Relaxed surfaces of SrAg2S2 (I41/amd)

Miller indices refer to the conventional cell with roughly a = 6.2 Å, c = 12.8 Å. A slab's termination, or an adsorbate's site, needn't be the most stable one. Unless it was free, the lattice is the bulk crystal's, which may come from another functional.

A (100) slab (16 Ag, 16 S and 8 Sr atoms), relaxed in r2SCAN with the first 20 atoms held:
40
Lattice="6.0998 0 0 0 12.8364 0 0 0 26.0747" pbc="T T F"
Ag 4.575 3.209 10.75
Ag 1.525 9.627 10.75
Ag 0 0 12.275
Ag 3.05 0 12.275
S 1.525 1.838 12.275
Sr 1.525 4.814 12.275
S 4.575 5.047 12.275
S 1.525 7.79 12.275
Sr 4.575 8.023 12.275
S 4.575 10.999 12.275
Ag 4.575 3.209 13.8
Ag 1.525 9.627 13.8
S 4.575 1.371 15.325
Sr 1.525 1.605 15.325
S 1.525 4.58 15.325
Ag 0 6.418 15.325
Ag 3.05 6.418 15.325
S 4.575 8.256 15.325
Sr 4.575 11.232 15.325
S 1.525 11.465 15.325
Ag 4.575 4.097 8.237
Ag 1.525 8.739 8.237
Ag 0 6.418 8.793
Ag 3.05 6.418 8.793
S 4.575 1.57 8.929
S 1.525 4.575 8.9
S 4.575 8.261 8.9
S 1.525 11.266 8.929
Sr 1.525 1.558 9.337
Sr 4.575 11.278 9.337
Ag 4.575 3.096 17.029
Ag 1.525 9.741 17.029
Ag 0 0 18.322
Ag 3.05 0 18.322
S 1.525 1.828 18.27
Sr 1.525 4.827 18.303
S 4.575 5.074 18.341
S 1.525 7.763 18.341
Sr 4.575 8.009 18.303
S 4.575 11.008 18.27

A (103) slab (24 Ag, 24 S and 12 Sr atoms), relaxed in r2SCAN:
60
Lattice="11.585 0 0 3.2117 11.7693 0 0 0 25.9087" pbc="T T F"
S 10.351 4.697 8.078
S 12.172 11.283 8.07
Ag 9.206 2.252 8.489
S 3.05 3.897 8.662
S 4.934 9.722 8.727
Sr 3.869 6.867 9.137
Sr 2.333 0.917 9.182
Ag 11.761 6.16 9.416
Ag 12.635 9.316 9.41
Ag 5.174 3.326 9.52
Ag 7.084 9.135 9.597
Ag 10.544 0.121 9.731
Ag 11.465 3.368 9.72
Sr 8.354 5.652 9.979
Sr 9.966 11.474 9.986
S 9.307 8.523 10.109
S 7.347 2.733 10.174
S 13.227 7.461 10.831
Ag 2.697 3.975 11.034
S 11.878 1.491 11.145
Ag 4.608 9.827 11.091
S 4.139 0.42 11.398
S 5.703 6.375 11.357
Sr 9.107 2.264 12.418
S 9.861 5.216 12.442
S 11.452 11.101 12.474
Sr 10.804 8.114 12.561
Ag 13.745 10.544 12.83
Ag 5.506 1.659 12.954
Ag 6.268 4.645 12.955
Ag 7.111 7.544 12.954
Ag 7.955 10.442 12.954
Ag 12.063 4.544 13.079
Sr 3.419 6.973 13.348
S 2.771 3.986 13.434
Sr 1.905 1.054 13.491
S 4.362 9.872 13.466
S 6.872 2.898 14.511
S 8.519 8.712 14.552
S 10.718 1.827 14.763
Ag 9.615 5.26 14.817
Ag 11.526 11.112 14.874
S 12.581 7.626 15.078
S 3.664 0.585 15.734
S 4.916 6.564 15.8
Sr 4.257 3.613 15.922
Sr 5.869 9.435 15.93
Ag 12.052 3.197 16.178
Ag 14.342 11.719 16.188
Ag 7.139 5.953 16.311
Ag 9.049 11.762 16.389
Ag 1.588 5.771 16.499
Ag 2.462 8.927 16.493
Sr 8.678 2.401 16.727
Sr 10.354 8.22 16.772
S 9.288 5.365 17.182
S 11.173 11.19 17.247
Ag 1.805 1.066 17.42
S 2.051 3.804 17.839
S 3.872 10.39 17.83

A (110) slab (12 Ag, 12 S and 6 Sr atoms), relaxed in r2SCAN:
30
Lattice="7.7329 0 0 -2.9212 7.1599 0 0 0 28.3396" pbc="T T F"
Ag -2.064 5.367 7.951
S 1.777 0.255 8.67
S 4.755 3.316 8.667
Sr -0.6 1.785 9.041
Ag 3.88 0.003 9.723
Ag 2.651 3.567 9.718
S 0.543 3.743 10.87
S 3.068 6.995 10.872
Sr -2.062 5.37 11.01
Ag 1.543 1.81 11.904
Ag 4.985 1.77 11.899
S 4.28 3.708 13.115
Sr 1.807 5.368 13.072
S -0.665 7.032 13.114
Ag -1.326 3.573 14.164
Ag -2.786 7.153 14.175
S 5.741 0.128 15.224
S 0.796 3.452 15.226
Sr 3.268 1.789 15.268
Ag 3.525 5.35 16.44
Ag 0.083 5.39 16.436
Sr -0.602 1.79 17.33
S 2.004 0.163 17.47
S 4.529 3.415 17.467
Ag 2.42 3.583 18.617
Ag 1.19 7.146 18.621
Sr -2.061 5.365 19.299
S 0.317 3.835 19.669
S 3.295 6.896 19.672
Ag -0.603 1.787 20.389
